Relaxed crystal structures

CsNiCl3 (Pm-3m), relaxed in r2SCAN+U+rVV10:
{"group": "Pm-3m", "cell": {"a": 4.914}, "sites": [["Cs", "1b", 0.5, 0.5, 0.5], ["Ni", "1a", 0, 0, 0], ["Cl", "3d", 0.5, 0, 0]]}

RbNiCl3 (Pm-3m), relaxed in r2SCAN+U+rVV10:
{"group": "Pm-3m", "cell": {"a": 4.837}, "sites": [["Rb", "1b", 0.5, 0.5, 0.5], ["Ni", "1a", 0, 0, 0], ["Cl", "3d", 0.5, 0, 0]]}

Cs2NiPdCl6 (Fm-3m), relaxed in r2SCAN+U+rVV10:
{"group": "Fm-3m", "cell": {"a": 9.928}, "sites": [["Cs", "8c", 0.25, 0.25, 0.25], ["Ni", "4a", 0, 0, 0], ["Pd", "4b", 0.5, 0.5, 0.5], ["Cl", "24e", 0.2447, 0, 0]]}

Cs4Ni3PdCl12 (Im-3m), relaxed in r2SCAN+U+rVV10:
{"group": "Im-3m", "cell": {"a": 9.895}, "sites": [["Cs", "8c", 0.25, 0.25, 0.25], ["Pd", "2a", 0, 0, 0], ["Ni", "6b", 0, 0.5, 0.5], ["Cl", "12e", 0.2557, 0, 0], ["Cl", "12d", 0.25, 0, 0.5]]}

Cs2NiPdCl6 (P4/mmm), relaxed in r2SCAN+U+rVV10:
{"group": "P4/mmm", "cell": {"a": 4.963, "c": 9.899}, "sites": [["Cs", "2h", 0.5, 0.5, 0.2493], ["Ni", "1a", 0, 0, 0], ["Pd", "1b", 0, 0, 0.5], ["Cl", "2f", 0, 0.5, 0], ["Cl", "2e", 0, 0.5, 0.5], ["Cl", "2g", 0, 0, 0.2445]]}

CsNiICl2 (P4/mmm), relaxed in r2SCAN+U+rVV10:
{"group": "P4/mmm", "cell": {"a": 5.061, "c": 5.422}, "sites": [["Cs", "1d", 0.5, 0.5, 0.5], ["Ni", "1a", 0, 0, 0], ["Cl", "2f", 0, 0.5, 0], ["I", "1b", 0, 0, 0.5]]}

TlNiCl3 (Pnma), relaxed in r2SCAN+U+rVV10:
{"group": "Pnma", "cell": {"a": 8.732, "b": 3.616, "c": 14.511}, "sites": [["Tl", "4c", 0.4407, 0.25, 0.827], ["Ni", "4c", 0.1542, 0.25, 0.0529], ["Cl", "4c", 0.2675, 0.25, 0.1998], ["Cl", "4c", 0.1836, 0.25, 0.5008], ["Cl", "4c", 0.0239, 0.25, 0.9042]]}
